Relaxed structures: I4/mmm Ba2ZrO4(001) on P4mm BaTiO3(110)

4 cells of Ba2ZrO4(001) on 3 of BaTiO3(110), with [1-10] along [1-10]; the film is strained by +2.4% and −4.9% in the plane and +1.2% along its normal. The learned potential PET-MAD placed the film on the substrate, for up to three pairs of terminations. DFT then relaxed up to 6 Å on each side of the interface, with the rest of the substrate held and the rest of the film rigid, and the same atoms of each slab alone.

The interface (45 Ba, 111 O, 21 Ti and 12 Zr atoms), relaxed in r2SCAN+rVV10:
189
Lattice="0 5.6231 0 -12.1137 0 0 0 0 53.76" pbc="T T F"
O -10.14 1.396 7.293
O -6.103 1.396 7.293
O -2.065 1.396 7.293
Ba -8.078 5.618 8.315
Ba -4.04 5.618 8.315
Ba -0.002 5.618 8.315
O -8.149 2.929 8.476
O -4.111 2.929 8.476
O -0.073 2.929 8.476
Ti -10.055 2.592 8.557
Ti -6.017 2.592 8.557
Ti -1.979 2.592 8.557
O -10.158 4.353 9.8
O -6.12 4.353 9.8
O -2.082 4.353 9.8
O -10.129 1.456 9.964
O -6.091 1.456 9.964
O -2.053 1.456 9.964
Ba -12.098 2.79 11.313
Ba -8.06 2.79 11.313
Ba -4.022 2.79 11.313
Ti -10.01 5.542 11.27
Ti -5.972 5.542 11.27
Ti -1.934 5.542 11.27
O -8.167 5.612 11.268
O -4.129 5.612 11.268
O -0.091 5.612 11.268
O -10.139 1.406 12.696
O -6.101 1.406 12.696
O -2.063 1.406 12.696
O -10.139 4.217 12.696
O -6.101 4.217 12.696
O -2.063 4.217 12.696
Ba -12.101 0 14.102
Ba -8.063 0 14.102
Ba -4.025 0 14.102
Ti -10.026 2.812 14.102
O -8.161 2.812 14.102
Ti -5.989 2.812 14.102
O -4.123 2.812 14.102
Ti -1.951 2.812 14.102
O -0.085 2.812 14.102
O -10.139 1.406 15.507
O -6.101 1.406 15.507
O -2.063 1.406 15.507
O -10.139 4.217 15.507
O -6.101 4.217 15.507
O -2.063 4.217 15.507
Ti -10.026 0 16.913
O -8.161 0 16.913
Ti -5.989 0 16.913
O -4.123 0 16.913
Ti -1.951 0 16.913
O -0.085 0 16.913
Ba -12.101 2.812 16.913
Ba -8.063 2.812 16.913
Ba -4.025 2.812 16.913
O -10.139 1.406 18.319
O -6.101 1.406 18.319
O -2.063 1.406 18.319
O -10.139 4.217 18.319
O -6.101 4.217 18.319
O -2.063 4.217 18.319
Ba -12.101 0 19.725
Ba -8.063 0 19.725
Ba -4.025 0 19.725
Ti -10.026 2.812 19.725
O -8.161 2.812 19.725
Ti -5.989 2.812 19.725
O -4.123 2.812 19.725
Ti -1.951 2.812 19.725
O -0.085 2.812 19.725
O -10.146 1.44 21.116
O -6.111 1.436 21.11
O -2.07 1.486 21.092
O -10.148 4.231 21.168
O -6.095 4.239 21.155
O -2.056 4.267 21.192
Ba -8.062 2.82 22.441
O -0.077 0.05 22.541
O -4.107 0.052 22.516
Ba -3.99 2.843 22.538
Ba -0.03 2.833 22.546
Ti -10.087 5.584 22.524
Ti -5.913 5.587 22.523
O -8.216 0.017 22.566
Ti -1.935 5.574 22.643
O -6.084 1.478 23.846
O -2.048 1.58 23.845
O -10.142 1.494 23.878
O -6.056 4.396 24.017
O -10.229 4.416 24.071
O -2.093 4.414 24.076
O -8.118 3.033 25.103
Ba -8.081 0.047 25.229
Ti -9.984 2.725 25.176
Ti -6.066 2.684 25.186
Ti -1.991 2.619 25.334
O -4.152 2.933 25.478
O -0.123 2.944 25.485
Ba -4.223 0.042 25.878
Ba -11.966 0.087 25.88
O -2.074 1.247 26.457
O -6.351 1.605 26.546
O -9.941 1.699 26.604
O -11.417 0.102 28.6
O -4.837 0.093 28.627
Ba -8.238 0.49 28.69
Ba -11.366 3.063 28.698
Ba -5.142 3.054 28.72
O -7.979 3.503 28.657
O -2.032 3.344 28.757
Ba -2.105 0.362 28.954
O -9.742 1.855 30.512
O -6.725 1.622 30.568
O -3.686 1.845 30.742
Zr -8.129 3.208 30.67
Zr -11.164 0.323 30.761
Zr -5.107 0.307 30.764
O -0.595 1.718 30.771
Zr -2.09 3.179 30.835
O -9.541 4.699 30.765
O -6.463 4.421 30.866
O -0.496 4.51 30.957
O -3.49 4.667 30.99
Ba -8.098 0.362 32.776
Ba -2.04 0.362 32.841
Ba -5.092 3.147 32.809
Ba -11.086 3.151 32.787
O -11.059 0.42 32.878
O -5.184 0.437 32.898
O -8.185 3.101 32.852
O -2.087 3.076 32.97
O -8.114 0.351 35.437
O -2.057 0.351 35.437
O -11.143 3.162 35.437
O -5.086 3.162 35.437
Ba -11.142 0.353 35.557
Ba -5.085 0.353 35.557
Ba -8.113 3.164 35.557
Ba -2.056 3.164 35.557
Zr -8.114 0.352 37.572
Zr -2.057 0.352 37.572
O -9.629 1.758 37.571
O -6.598 1.756 37.574
O -3.572 1.758 37.571
O -0.541 1.756 37.574
Zr -11.142 3.163 37.572
Zr -5.085 3.163 37.572
O -9.626 4.567 37.574
O -6.601 4.569 37.571
O -3.569 4.567 37.574
O -0.544 4.569 37.571
Ba -11.141 0.353 39.587
Ba -5.084 0.353 39.587
Ba -8.113 3.165 39.587
Ba -2.056 3.165 39.587
O -8.114 0.352 39.707
O -2.057 0.352 39.707
O -11.143 3.164 39.707
O -5.086 3.164 39.707
O -11.145 0.354 42.211
O -5.088 0.354 42.211
O -8.116 3.166 42.211
O -2.059 3.166 42.211
Ba -8.115 0.354 42.337
Ba -2.059 0.354 42.337
Ba -11.144 3.166 42.337
Ba -5.087 3.166 42.337
Zr -11.143 0.352 44.372
Zr -5.086 0.352 44.372
O -9.629 1.757 44.37
O -6.607 1.754 44.368
O -3.572 1.757 44.37
O -0.55 1.754 44.368
Zr -8.115 3.164 44.372
Zr -2.058 3.164 44.372
O -9.636 4.566 44.368
O -6.6 4.568 44.37
O -3.579 4.566 44.368
O -0.544 4.568 44.37
Ba -8.105 0.356 46.359
Ba -2.048 0.356 46.359
Ba -11.133 3.168 46.359
Ba -5.077 3.168 46.359
O -11.149 0.351 46.454
O -5.092 0.351 46.454
O -8.12 3.163 46.454
O -2.063 3.163 46.454

The strained slab of I4/mmm Ba2ZrO4(001) alone (24 Ba, 48 O and 12 Zr atoms), relaxed in r2SCAN+rVV10:
84
Lattice="0 5.6231 0 -12.1137 0 0 0 0 32" pbc="T T F"
O -11.345 0.376 7.11
O -5.286 0.375 7.11
O -7.94 3.187 7.109
O -1.884 3.186 7.11
Ba -8.042 0.397 7.167
Ba -1.986 0.396 7.167
Ba -11.24 3.209 7.166
Ba -5.183 3.209 7.167
O -9.818 1.972 9.096
O -3.761 1.971 9.097
O -9.467 4.783 9.095
O -3.41 4.783 9.096
Zr -11.155 0.385 9.184
Zr -5.098 0.385 9.185
Zr -8.129 3.196 9.184
Zr -2.072 3.196 9.185
O -6.785 1.611 9.268
O -0.729 1.612 9.269
O -6.443 4.424 9.268
O -0.385 4.423 9.267
Ba -8.158 0.369 11.241
Ba -2.101 0.369 11.242
Ba -11.125 3.181 11.241
Ba -5.069 3.181 11.241
O -11.049 0.384 11.334
O -4.993 0.384 11.334
O -8.236 3.196 11.334
O -2.178 3.196 11.335
O -8.128 0.372 13.878
O -2.071 0.372 13.878
O -11.156 3.183 13.878
O -5.099 3.183 13.878
Ba -11.155 0.374 13.997
Ba -5.098 0.374 13.997
Ba -8.127 3.185 13.997
Ba -2.07 3.185 13.997
Zr -8.127 0.373 16.013
Zr -2.071 0.373 16.013
O -9.643 1.779 16.011
O -6.611 1.777 16.015
O -3.586 1.779 16.011
O -0.554 1.777 16.015
Zr -11.156 3.184 16.013
Zr -5.099 3.184 16.013
O -9.64 4.588 16.015
O -6.614 4.59 16.011
O -3.583 4.588 16.015
O -0.557 4.59 16.011
Ba -11.155 0.374 18.028
Ba -5.098 0.374 18.028
Ba -8.126 3.186 18.028
Ba -2.069 3.186 18.028
O -8.127 0.373 18.148
O -2.071 0.373 18.148
O -11.156 3.185 18.148
O -5.099 3.185 18.148
O -11.158 0.375 20.652
O -5.101 0.375 20.652
O -8.13 3.187 20.652
O -2.073 3.187 20.652
Ba -8.129 0.375 20.778
Ba -2.072 0.375 20.778
Ba -11.157 3.187 20.778
Ba -5.101 3.187 20.778
Zr -11.156 0.373 22.813
Zr -5.1 0.373 22.813
O -9.642 1.778 22.811
O -6.62 1.775 22.809
O -3.585 1.778 22.811
O -0.564 1.775 22.809
Zr -8.128 3.185 22.813
Zr -2.071 3.185 22.813
O -9.649 4.587 22.809
O -6.614 4.589 22.811
O -3.592 4.587 22.809
O -0.557 4.589 22.811
Ba -8.118 0.377 24.8
Ba -2.062 0.377 24.8
Ba -11.147 3.189 24.8
Ba -5.09 3.189 24.8
O -11.162 0.372 24.895
O -5.105 0.372 24.895
O -8.134 3.184 24.895
O -2.077 3.184 24.895
